Relaxed structures from a DFT study of Se on W's site at the coherent twin boundary on (112) in W (Im-3m)

They can include metastable forms and reference structures, such as a clean host or a free molecule. Learned potentials proposed many of the starting structures, and made any amorphous part.

A guest at one site (SeW167), relaxed in r2SCAN with the slip held:
168
Lattice="0 -8.9631 0 8.2331 4.4815 0 0 0 36.4246" pbc="T T T"
W 0.915 -6.722 1.213
W 3.662 -6.722 1.216
W 0.918 -2.241 1.216
W 3.662 -2.241 1.215
W 6.407 -2.241 1.217
W 6.407 2.241 1.215
W 0.006 -4.481 2.512
W 2.75 -4.481 2.507
W 5.496 -4.478 2.507
W 0.006 -0.001 2.512
W 2.75 -0.001 2.507
W 5.496 -0.004 2.507
W 1.832 -6.722 3.801
W 1.839 -2.241 3.809
W 4.582 -2.241 3.811
W 7.332 -2.241 3.813
W 4.585 2.241 3.805
W 7.326 2.241 3.801
W 0.925 -4.482 5.095
W 3.675 -4.479 5.081
W 6.417 -4.477 5.094
W 0.925 0.001 5.095
W 3.675 -0.002 5.081
W 6.417 -0.005 5.094
W 2.766 -6.722 6.349
W 0.019 -6.722 6.438
W 2.738 -2.241 6.402
W 5.489 -2.241 6.397
W 5.493 2.241 6.382
W 8.232 2.241 6.387
W 1.822 -4.476 7.644
W 1.822 -0.006 7.644
W 4.561 -4.489 7.653
W 7.288 -4.511 7.657
W 4.561 0.007 7.653
W 7.288 0.029 7.657
Se 0.925 -6.722 9.022
W 3.647 -6.722 9.022
W 0.876 -2.241 9.022
W 3.664 -2.241 9.022
W 6.363 -2.241 9.022
W 6.352 2.241 9.022
W 1.822 -4.476 10.401
W 4.561 -4.489 10.392
W 7.288 -4.511 10.388
W 1.822 -0.006 10.401
W 4.561 0.007 10.392
W 7.288 0.029 10.388
W 0.018 -6.722 11.607
W 2.737 -2.241 11.643
W 5.488 -2.241 11.648
W 2.766 -6.722 11.695
W 5.492 2.241 11.663
W 8.231 2.241 11.657
W 0.924 -4.482 12.95
W 0.924 0.001 12.95
W 3.674 -4.479 12.963
W 6.416 -4.477 12.951
W 3.674 -0.002 12.963
W 6.416 -0.005 12.951
W 1.832 -6.722 14.244
W 1.839 -2.241 14.236
W 4.582 -2.241 14.233
W 7.331 -2.241 14.232
W 4.584 2.241 14.239
W 7.325 2.241 14.244
W 0.006 -4.481 15.533
W 2.749 -4.481 15.537
W 5.495 -4.478 15.538
W 0.006 -0.001 15.533
W 2.749 -0.001 15.537
W 5.495 -0.004 15.538
W 0.915 -6.722 16.832
W 3.662 -6.722 16.829
W 0.918 -2.241 16.829
W 3.662 -2.241 16.83
W 6.407 -2.241 16.828
W 6.407 2.241 16.83
W 1.831 -4.482 18.125
W 4.576 -4.481 18.126
W 7.32 -4.482 18.125
W 1.831 0 18.125
W 4.576 0 18.126
W 7.32 0 18.125
W -0.001 -6.722 19.419
W 2.745 -6.722 19.421
W 0 -2.241 19.42
W 2.744 -2.241 19.421
W 5.489 -2.241 19.42
W 5.488 2.241 19.422
W 0.912 -4.482 20.716
W 3.657 -4.481 20.716
W 6.402 -4.482 20.717
W 0.912 0 20.716
W 3.657 0 20.716
W 6.402 0.001 20.717
W 1.824 -6.722 22.012
W 1.824 -2.241 22.012
W 4.569 -2.241 22.012
W 7.313 -2.241 22.013
W 4.569 2.241 22.012
W 7.313 2.241 22.013
W 2.735 -4.482 23.299
W 5.48 -4.482 23.3
W 8.224 -4.481 23.3
W 2.735 0 23.299
W 5.48 0 23.3
W 8.224 0 23.3
W 0.917 -6.722 24.6
W 3.661 -6.722 24.6
W 0.917 -2.241 24.6
W 3.662 -2.241 24.6
W 6.406 -2.241 24.6
W 6.406 2.241 24.6
W 1.825 -4.481 25.865
W 4.57 -4.482 25.863
W 7.314 -4.482 25.864
W 1.825 0 25.865
W 4.57 0 25.863
W 7.314 0 25.864
W 0.014 -6.722 27.235
W 2.759 -6.722 27.235
W 0.014 -2.241 27.235
W 2.759 -2.241 27.235
W 5.503 -2.241 27.235
W 5.503 2.241 27.235
W 1.826 -4.481 28.605
W 4.57 -4.482 28.606
W 7.314 -4.482 28.605
W 1.826 0 28.605
W 4.57 0 28.606
W 7.314 0 28.605
W 0.918 -6.722 29.869
W 3.661 -6.722 29.869
W 0.917 -2.241 29.87
W 3.662 -2.241 29.869
W 6.406 -2.241 29.869
W 6.406 2.241 29.87
W 2.736 -4.482 31.17
W 5.48 -4.482 31.17
W 8.225 -4.481 31.169
W 2.736 0 31.17
W 5.48 0 31.17
W 8.225 0 31.169
W 1.825 -6.722 32.457
W 1.825 -2.241 32.457
W 4.57 -2.241 32.457
W 7.314 -2.241 32.456
W 4.569 2.241 32.457
W 7.313 2.241 32.457
W 0.912 -4.482 33.753
W 3.657 -4.481 33.753
W 6.402 -4.482 33.753
W 0.912 0 33.753
W 3.657 0 33.753
W 6.402 0.001 33.753
W 0 -6.722 35.05
W 2.745 -6.722 35.048
W 0.001 -2.241 35.049
W 2.745 -2.241 35.049
W 5.489 -2.241 35.049
W 5.489 2.241 35.048
W 1.832 -4.482 36.344
W 4.576 -4.481 36.344
W 7.321 -4.482 36.344
W 1.832 0 36.344
W 4.576 0 36.344
W 7.321 0 36.344

A guest at one site (SeW167), relaxed in r2SCAN with the slip held:
168
Lattice="0 -8.9631 0 8.2331 4.4815 0 0 0 36.4246" pbc="T T T"
W 0.918 -6.722 1.219
W 3.662 -6.722 1.215
W 0.918 -2.241 1.219
W 3.662 -2.241 1.215
W 6.409 -2.243 1.218
W 6.409 2.243 1.218
W 0.005 -4.482 2.507
W 2.747 -4.482 2.512
W 5.493 -4.482 2.514
W 0.01 0 2.514
W 2.748 0 2.499
W 5.494 0 2.515
W 1.838 -6.722 3.816
W 1.838 -2.241 3.816
W 4.584 -2.244 3.798
W 7.323 -2.242 3.807
W 4.584 2.244 3.798
W 7.323 2.242 3.807
W 0.919 -4.482 5.09
W 3.665 -4.482 5.093
W 6.407 -4.482 5.092
W 0.928 0 5.11
W 3.693 0 5.06
W 6.433 0 5.092
W 2.74 -6.716 6.395
W 2.74 -2.247 6.395
W 5.468 -2.233 6.389
W 8.206 -2.236 6.402
W 5.468 2.233 6.389
W 8.206 2.236 6.402
W 1.827 -4.482 7.644
W 4.6 -4.482 7.648
W 7.28 -4.482 7.646
Se 1.884 0 7.625
W 4.571 0 7.642
W 7.295 0 7.654
W 0.886 -6.677 9.039
W 3.66 -6.676 9.038
W 0.886 -2.286 9.039
W 3.66 -2.287 9.038
W 6.388 -2.24 9.034
W 6.388 2.24 9.034
W 1.839 0 10.326
W 1.825 -4.482 10.39
W 4.57 -4.482 10.385
W 7.33 -4.482 10.393
W 4.588 0 10.382
W 7.33 0 10.398
W 2.746 -6.724 11.655
W 2.746 -2.239 11.655
W 5.493 -2.239 11.66
W 8.232 -2.243 11.654
W 5.493 2.239 11.66
W 8.232 2.243 11.654
W 3.665 -4.482 12.948
W 0.929 0 12.926
W 3.664 0 12.934
W 0.925 -4.482 12.954
W 6.409 -4.482 12.955
W 6.413 0 12.955
W 1.839 -6.723 14.236
W 1.839 -2.24 14.236
W 4.582 -2.238 14.24
W 7.328 -2.244 14.241
W 4.582 2.238 14.24
W 7.328 2.244 14.241
W 0.004 -4.482 15.536
W 2.748 -4.482 15.534
W 5.492 -4.482 15.532
W 0.005 0 15.533
W 2.745 0 15.531
W 5.491 0 15.53
W 0.916 -6.723 16.83
W 3.661 -6.723 16.829
W 0.916 -2.24 16.83
W 3.661 -2.24 16.829
W 6.406 -2.241 16.831
W 6.406 2.241 16.831
W 1.83 -4.482 18.125
W 4.574 -4.482 18.125
W 7.318 -4.482 18.123
W 1.831 0 18.124
W 4.573 0 18.124
W 7.317 0 18.124
W 2.743 -6.723 19.421
W 2.743 -2.24 19.421
W 5.487 -2.24 19.42
W 8.232 -2.241 19.421
W 5.487 2.24 19.42
W 8.232 2.241 19.421
W 0.911 -4.482 20.715
W 3.655 -4.482 20.715
W 6.4 -4.482 20.717
W 0.911 0 20.716
W 3.655 0 20.715
W 6.4 0 20.716
W 1.823 -6.722 22.013
W 1.823 -2.241 22.013
W 4.567 -2.241 22.012
W 7.312 -2.241 22.013
W 4.567 2.241 22.012
W 7.312 2.241 22.013
W 2.733 -4.482 23.299
W 5.478 -4.482 23.299
W 8.223 -4.482 23.3
W 2.733 0 23.299
W 5.478 0 23.299
W 8.222 0 23.3
W 0.915 -6.722 24.6
W 3.66 -6.722 24.6
W 0.915 -2.241 24.6
W 3.66 -2.241 24.6
W 6.404 -2.241 24.6
W 6.404 2.241 24.6
W 1.823 -4.482 25.864
W 4.567 -4.482 25.865
W 7.312 -4.482 25.864
W 1.824 0 25.865
W 4.567 0 25.865
W 7.312 0 25.864
W 0.014 -6.723 27.235
W 2.758 -6.722 27.235
W 0.014 -2.241 27.235
W 2.758 -2.241 27.235
W 5.504 -2.241 27.236
W 5.504 2.241 27.236
W 1.825 -4.482 28.606
W 4.57 -4.482 28.606
W 7.314 -4.482 28.605
W 1.824 0 28.606
W 4.571 0 28.605
W 7.315 0 28.607
W 0.917 -6.722 29.87
W 3.661 -6.723 29.87
W 0.917 -2.241 29.87
W 3.661 -2.241 29.87
W 6.405 -2.241 29.87
W 6.405 2.241 29.87
W 2.736 -4.482 31.171
W 5.48 -4.482 31.171
W 8.224 -4.482 31.171
W 2.736 0 31.17
W 5.479 0 31.171
W 8.224 0 31.171
W 1.824 -6.723 32.458
W 1.824 -2.241 32.458
W 4.569 -2.241 32.459
W 7.313 -2.24 32.457
W 4.569 2.241 32.459
W 7.313 2.24 32.457
W 0.913 -4.482 33.755
W 3.656 -4.482 33.755
W 6.403 -4.482 33.755
W 0.913 0 33.754
W 3.656 0 33.755
W 6.402 0 33.754
W 0 -6.722 35.05
W 2.744 -6.723 35.051
W 0 -2.241 35.05
W 2.744 -2.24 35.051
W 5.488 -2.24 35.05
W 5.488 2.24 35.05
W 1.832 -4.482 36.346
W 4.576 -4.482 36.346
W 7.319 -4.482 36.347
W 1.83 0 36.347
W 4.577 0 36.345
W 7.32 0 36.345

A guest at one site (SeW167), relaxed in r2SCAN with the slip held:
168
Lattice="0 -8.9631 0 8.2331 4.4815 0 0 0 36.4246" pbc="T T T"
W 0.918 -6.722 1.201
W 3.655 -6.722 1.217
W 0.915 -2.241 1.215
W 3.659 -2.241 1.219
W 6.408 -2.241 1.223
W 6.403 2.241 1.209
W 0.009 -4.479 2.508
W 2.754 -4.483 2.497
W 5.487 -4.487 2.499
W 0.009 -0.003 2.508
W 2.754 0.001 2.497
W 5.487 0.006 2.499
W 1.85 -6.722 3.789
W 1.839 -2.241 3.809
W 4.58 -2.241 3.805
W 7.316 -2.241 3.771
W 4.595 2.241 3.806
W 7.32 2.241 3.795
W 0.939 -4.459 5.078
W 3.666 -4.487 5.089
W 6.406 -4.495 5.074
W 0.939 -0.023 5.078
W 3.666 0.005 5.089
W 6.406 0.014 5.074
W 2.766 -6.722 6.39
W 0.01 -2.241 6.391
W 2.77 -2.241 6.392
W 5.488 -2.241 6.384
Se 8.224 -2.241 6.444
W 5.486 2.241 6.394
W 1.878 -4.459 7.66
W 4.617 -4.471 7.659
W 7.345 -4.486 7.651
W 1.878 -0.023 7.66
W 4.617 -0.011 7.659
W 7.345 0.004 7.651
W 0.906 -6.722 9.024
W 3.636 -6.722 9.027
W 0.895 -2.241 9.035
W 3.619 -2.241 9.032
W 6.389 2.241 9.011
W 6.341 -2.241 9.077
W 1.814 -4.484 10.397
W 4.553 -4.493 10.394
W 7.306 -4.481 10.381
W 1.814 0.003 10.397
W 4.553 0.012 10.394
W 7.306 -0.001 10.381
W 5.48 -2.241 11.644
W 2.729 -6.722 11.658
W 2.73 -2.241 11.658
W 8.221 -2.241 11.654
W 5.481 2.241 11.656
W 8.216 2.241 11.651
W 0.915 -4.483 12.954
W 3.662 -4.48 12.957
W 6.405 -4.479 12.953
W 0.915 0.001 12.954
W 3.662 -0.002 12.957
W 6.405 -0.002 12.953
W 1.831 -6.722 14.242
W 1.83 -2.241 14.243
W 4.574 -2.241 14.246
W 7.319 -2.241 14.24
W 4.574 2.241 14.242
W 7.321 2.241 14.241
W 0.001 -4.482 15.539
W 2.746 -4.482 15.538
W 5.491 -4.482 15.538
W 0.001 0 15.539
W 2.746 0.001 15.538
W 5.491 0 15.538
W 0.916 -6.722 16.833
W 3.661 -6.722 16.833
W 0.917 -2.241 16.833
W 3.662 -2.241 16.831
W 6.406 -2.241 16.833
W 6.405 2.241 16.833
W 1.833 -4.481 18.127
W 4.577 -4.481 18.128
W 7.322 -4.482 18.128
W 1.833 0 18.127
W 4.577 0 18.128
W 7.322 0 18.128
W 0.004 -6.722 19.422
W 2.748 -6.722 19.423
W 0.004 -2.241 19.423
W 2.748 -2.241 19.423
W 5.492 -2.241 19.422
W 5.493 2.241 19.422
W 0.918 -4.482 20.718
W 3.662 -4.482 20.718
W 6.407 -4.482 20.718
W 0.918 0 20.718
W 3.662 0 20.718
W 6.407 0 20.718
W 1.83 -6.722 22.013
W 1.831 -2.241 22.013
W 4.575 -2.241 22.014
W 7.319 -2.241 22.014
W 4.575 2.241 22.014
W 7.319 2.241 22.013
W 2.743 -4.482 23.3
W 5.487 -4.481 23.3
W 2.743 0 23.3
W 5.487 0 23.3
W 8.231 0 23.3
W 8.231 4.481 23.3
W 0.924 -6.722 24.6
W 3.669 -6.722 24.6
W 0.924 -2.241 24.6
W 3.669 -2.241 24.6
W 6.413 -2.241 24.6
W 6.413 2.241 24.601
W 1.834 -4.481 25.865
W 4.578 -4.481 25.865
W 7.322 -4.481 25.866
W 1.834 0 25.865
W 4.578 0 25.865
W 7.322 0 25.866
W 0.015 -6.722 27.233
W 2.76 -6.722 27.233
W 0.017 -2.241 27.234
W 2.76 -2.241 27.233
W 5.505 -2.241 27.235
W 5.504 2.241 27.234
W 1.817 -4.482 28.604
W 4.563 -4.482 28.605
W 7.306 -4.482 28.605
W 1.817 0.001 28.604
W 4.563 0 28.605
W 7.306 0 28.605
W 0.911 -6.722 29.868
W 3.654 -6.722 29.869
W 0.91 -2.241 29.868
W 3.654 -2.241 29.869
W 6.399 -2.241 29.868
W 6.399 2.241 29.868
W 2.728 -4.481 31.168
W 5.472 -4.482 31.168
W 8.217 -4.482 31.168
W 2.728 0 31.168
W 5.472 0.001 31.168
W 8.217 0 31.168
W 1.816 -6.722 32.455
W 1.816 -2.241 32.456
W 4.562 -2.241 32.456
W 7.305 -2.241 32.454
W 4.562 2.241 32.455
W 7.305 2.241 32.456
W 6.396 -4.482 33.75
W 6.396 0.001 33.75
W 0.906 -4.482 33.751
W 3.65 -4.482 33.75
W 0.906 0.001 33.751
W 3.65 0 33.75
W 2.741 -6.722 35.047
W 2.738 -2.241 35.047
W 5.482 -2.241 35.046
W 8.224 -2.241 35.05
W 5.482 2.241 35.047
W 8.228 2.241 35.048
W 1.829 -4.481 36.339
W 4.575 -4.478 36.341
W 7.318 -4.482 36.343
W 1.829 0 36.339
W 4.575 -0.003 36.341
W 7.318 0 36.343

A guest at one site (SeW167), relaxed in r2SCAN with the slip held:
168
Lattice="0 -8.9631 0 8.2331 4.4815 0 0 0 36.4246" pbc="T T T"
Se 0.915 -6.722 1.205
W 3.676 -6.722 1.214
W 0.916 -2.241 1.213
W 3.68 -2.241 1.214
W 6.392 -2.241 1.21
W 6.384 2.241 1.207
W 2.767 -4.466 2.518
W 5.505 -4.476 2.51
W 2.767 -0.015 2.518
W 5.505 -0.006 2.51
W 8.23 0.02 2.511
W 8.23 4.461 2.511
W 1.84 -6.722 3.817
W 1.844 -2.241 3.807
W 4.567 -2.241 3.803
W 7.312 -2.241 3.824
W 4.581 2.241 3.798
W 7.327 2.241 3.792
W 0.921 -4.48 5.083
W 3.672 -4.477 5.095
W 6.409 -4.483 5.096
W 0.921 -0.001 5.083
W 3.672 -0.004 5.095
W 6.409 0.002 5.096
W 2.736 -6.722 6.376
W 2.743 -2.241 6.391
W 5.49 -2.241 6.384
W 8.226 -2.241 6.398
W 5.488 2.241 6.38
W 8.231 2.241 6.382
W 1.831 -4.481 7.648
W 1.831 0 7.648
W 4.573 -4.485 7.651
W 7.32 -4.483 7.655
W 4.573 0.004 7.651
W 7.32 0.001 7.655
W 0.904 -6.722 9.019
W 3.649 -6.722 9.018
W 0.903 -2.241 9.021
W 3.647 -2.241 9.021
W 6.391 -2.241 9.019
W 6.391 2.241 9.022
W 1.837 -4.48 10.391
W 4.582 -4.481 10.393
W 7.327 -4.481 10.392
W 1.837 -0.001 10.391
W 4.582 0 10.393
W 7.327 -0.001 10.392
W 0.001 -6.722 11.656
W 2.745 -6.722 11.654
W 0.001 -2.241 11.656
W 2.745 -2.241 11.656
W 5.489 -2.241 11.656
W 5.489 2.241 11.654
W 0.927 -4.482 12.955
W 3.672 -4.481 12.955
W 6.416 -4.481 12.956
W 0.927 0 12.955
W 3.672 0 12.955
W 6.416 0 12.956
W 1.838 -6.722 14.242
W 1.838 -2.241 14.242
W 4.582 -2.241 14.242
W 7.326 -2.241 14.242
W 4.582 2.241 14.242
W 7.326 2.241 14.242
W 0.005 -4.482 15.539
W 2.749 -4.481 15.538
W 5.493 -4.481 15.539
W 0.005 0 15.539
W 2.749 0 15.538
W 5.493 0 15.539
W 0.917 -6.722 16.833
W 3.661 -6.722 16.833
W 0.916 -2.241 16.833
W 3.661 -2.241 16.834
W 6.405 -2.241 16.833
W 6.406 2.241 16.833
W 1.83 -4.482 18.128
W 4.574 -4.482 18.128
W 7.319 -4.481 18.128
W 1.83 0 18.128
W 4.574 0 18.128
W 7.319 0 18.128
W 2.743 -6.722 19.423
W 2.743 -2.241 19.423
W 5.487 -2.241 19.423
W 8.232 -2.241 19.423
W 5.487 2.241 19.423
W 8.232 2.241 19.423
W 0.911 -4.481 20.718
W 3.655 -4.481 20.718
W 6.399 -4.482 20.718
W 0.911 0 20.718
W 3.655 0 20.718
W 6.399 0 20.718
W 1.822 -6.722 22.014
W 1.822 -2.241 22.014
W 4.567 -2.241 22.014
W 7.311 -2.241 22.014
W 4.567 2.241 22.014
W 7.311 2.241 22.014
W 2.733 -4.482 23.301
W 5.477 -4.482 23.3
W 8.222 -4.481 23.301
W 2.733 0 23.301
W 5.477 0 23.3
W 8.222 0 23.301
W 0.914 -6.722 24.601
W 3.659 -6.722 24.6
W 0.914 -2.241 24.601
W 3.659 -2.241 24.6
W 6.403 -2.241 24.601
W 6.403 2.241 24.601
W 1.822 -4.481 25.865
W 4.566 -4.482 25.864
W 7.31 -4.482 25.865
W 1.822 0 25.865
W 4.566 0 25.864
W 7.31 0.001 25.865
W 0.013 -6.722 27.236
W 2.755 -6.722 27.234
W 0.011 -2.241 27.237
W 2.757 -2.241 27.236
W 5.502 -2.241 27.236
W 5.5 2.241 27.235
W 1.824 -4.482 28.606
W 4.569 -4.482 28.602
W 7.315 -4.483 28.605
W 1.824 0 28.606
W 4.569 0 28.602
W 7.315 0.001 28.605
W 0.912 -6.722 29.872
W 3.662 -6.722 29.87
W 0.917 -2.241 29.873
W 3.66 -2.241 29.87
W 6.403 -2.241 29.87
W 6.404 2.241 29.871
W 2.736 -4.481 31.167
W 5.482 -4.479 31.169
W 8.225 -4.481 31.172
W 2.736 0 31.167
W 5.482 -0.003 31.169
W 8.225 0 31.172
W 1.826 -6.722 32.447
W 1.824 -2.241 32.461
W 4.565 -2.241 32.463
W 7.316 -2.241 32.467
W 4.564 2.241 32.461
W 7.312 2.241 32.454
W 3.66 -4.481 33.745
W 6.396 -4.486 33.746
W 3.66 0 33.745
W 6.396 0.005 33.746
W 0.915 -4.48 33.757
W 0.915 -0.002 33.757
W 2.757 -6.722 35.027
W 8.226 -2.241 35.031
W 5.5 2.241 35.047
W 8.224 2.241 35.043
W 2.739 -2.241 35.058
W 5.484 -2.241 35.051
W 1.835 -4.462 36.335
W 4.562 -4.486 36.338
W 7.3 -4.496 36.331
W 1.835 -0.019 36.335
W 4.562 0.005 36.338
W 7.3 0.014 36.331

A guest at one site (SeW167), relaxed in r2SCAN with the slip held:
168
Lattice="0 -8.9631 0 8.2331 4.4815 0 0 0 36.4246" pbc="T T T"
W 0.909 -6.702 1.217
W 3.679 -6.707 1.222
W 0.909 -2.261 1.217
W 3.679 -2.256 1.222
W 6.417 -2.246 1.213
W 6.417 2.246 1.213
W 0.007 -4.482 2.495
W 2.756 -4.482 2.51
W 5.48 -4.482 2.506
W 8.223 -4.482 2.525
W 2.751 0 2.52
W 5.494 0 2.5
W 1.832 -6.722 3.797
W 1.832 -2.241 3.797
W 4.584 -2.244 3.807
W 7.32 -2.24 3.809
W 4.584 2.244 3.807
W 7.32 2.24 3.809
W 0.925 -4.482 5.082
W 3.668 -4.482 5.091
W 6.417 -4.482 5.084
W 0.922 0 5.096
W 3.668 0 5.076
W 6.415 0 5.081
W 2.741 -6.722 6.385
W 2.741 -2.241 6.385
W 5.484 -2.239 6.388
W 8.23 -2.241 6.39
W 5.484 2.239 6.388
W 8.23 2.241 6.39
W 1.833 -4.482 7.649
W 1.84 0 7.645
W 4.579 -4.482 7.651
W 7.322 -4.482 7.65
W 4.578 0 7.652
W 7.323 0 7.652
W 0.904 -6.724 9.021
W 3.647 -6.722 9.023
W 0.904 -2.24 9.021
W 3.647 -2.241 9.023
W 6.393 -2.241 9.023
W 6.393 2.241 9.023
W 1.839 -4.482 10.392
W 4.582 -4.482 10.392
W 7.326 -4.482 10.393
W 1.838 0 10.392
W 4.583 0 10.392
W 7.328 0 10.392
W 0.001 -6.722 11.656
W 2.746 -6.722 11.656
W 0.001 -2.241 11.656
W 2.746 -2.241 11.656
W 5.49 -2.241 11.656
W 5.49 2.241 11.656
W 0.928 -4.482 12.956
W 3.672 -4.482 12.956
W 6.416 -4.482 12.956
W 0.928 0 12.956
W 3.672 0 12.956
W 6.417 0 12.956
W 1.838 -6.722 14.243
W 1.838 -2.241 14.243
W 4.582 -2.241 14.243
W 7.327 -2.241 14.243
W 4.582 2.241 14.243
W 7.327 2.241 14.243
W 0.005 -4.482 15.539
W 2.75 -4.482 15.539
W 5.494 -4.482 15.539
W 0.005 0 15.539
W 2.749 0 15.539
W 5.494 0 15.539
W 0.917 -6.722 16.834
W 3.661 -6.722 16.834
W 0.917 -2.241 16.834
W 3.661 -2.241 16.834
W 6.406 -2.241 16.834
W 6.406 2.241 16.834
W 1.83 -4.482 18.128
W 4.574 -4.482 18.128
W 7.319 -4.482 18.128
W 1.83 0 18.128
W 4.574 0 18.129
W 7.319 0 18.129
W 2.743 -6.722 19.423
W 2.743 -2.241 19.423
W 5.487 -2.241 19.423
W 8.232 -2.241 19.423
W 5.487 2.241 19.423
W 8.232 2.241 19.423
W 0.91 -4.482 20.718
W 3.655 -4.482 20.718
W 6.399 -4.482 20.718
W 0.91 0 20.718
W 3.655 0 20.718
W 6.399 0 20.718
W 1.822 -6.722 22.014
W 1.822 -2.241 22.014
W 4.566 -2.241 22.014
W 7.31 -2.241 22.014
W 4.566 2.241 22.014
W 7.31 2.241 22.014
W 2.732 -4.482 23.3
W 5.476 -4.482 23.301
W 8.221 -4.482 23.301
W 2.732 0 23.301
W 5.476 0 23.301
W 8.221 0 23.301
W 0.914 -6.722 24.601
W 3.659 -6.722 24.601
W 0.914 -2.241 24.601
W 3.659 -2.241 24.601
W 6.403 -2.241 24.601
W 6.403 2.241 24.601
W 1.821 -4.482 25.865
W 4.565 -4.482 25.865
W 7.31 -4.482 25.865
W 1.821 0 25.865
W 4.567 0 25.864
W 7.31 0 25.865
W 0.012 -6.722 27.234
W 2.755 -6.724 27.236
W 0.012 -2.241 27.234
W 2.755 -2.24 27.236
W 5.5 -2.241 27.234
W 5.5 2.241 27.234
W 1.826 -4.482 28.608
W 4.568 -4.482 28.605
W 7.314 -4.482 28.605
W 1.818 0 28.612
W 4.57 0 28.607
W 7.313 0 28.606
W 0.917 -6.722 29.872
W 3.662 -6.722 29.867
W 0.917 -2.241 29.872
W 3.662 -2.241 29.867
W 6.408 -2.242 29.869
W 6.408 2.242 29.869
W 2.734 -4.482 31.175
W 5.476 -4.482 31.176
W 8.224 -4.482 31.181
W 2.737 0 31.161
W 5.475 0 31.173
W 8.223 0 31.166
W 4.572 -2.242 32.448
W 7.308 -2.237 32.45
W 4.572 2.242 32.448
W 7.308 2.237 32.45
W 1.826 -6.722 32.46
W 1.826 -2.241 32.46
W 0.903 -4.482 33.747
W 0.907 0 33.737
W 3.669 0 33.732
W 3.652 -4.482 33.762
W 6.397 -4.482 33.757
W 6.411 0 33.751
W 2.749 -6.702 35.04
W 2.749 -2.261 35.04
W 5.475 -2.236 35.044
W 8.213 -2.225 35.035
W 5.475 2.236 35.044
W 8.213 2.225 35.035
W 1.829 -4.482 36.341
W 4.594 -4.482 36.344
W 7.305 -4.482 36.34
Se 1.829 0 36.341
W 4.587 0 36.342
W 7.298 0 36.338
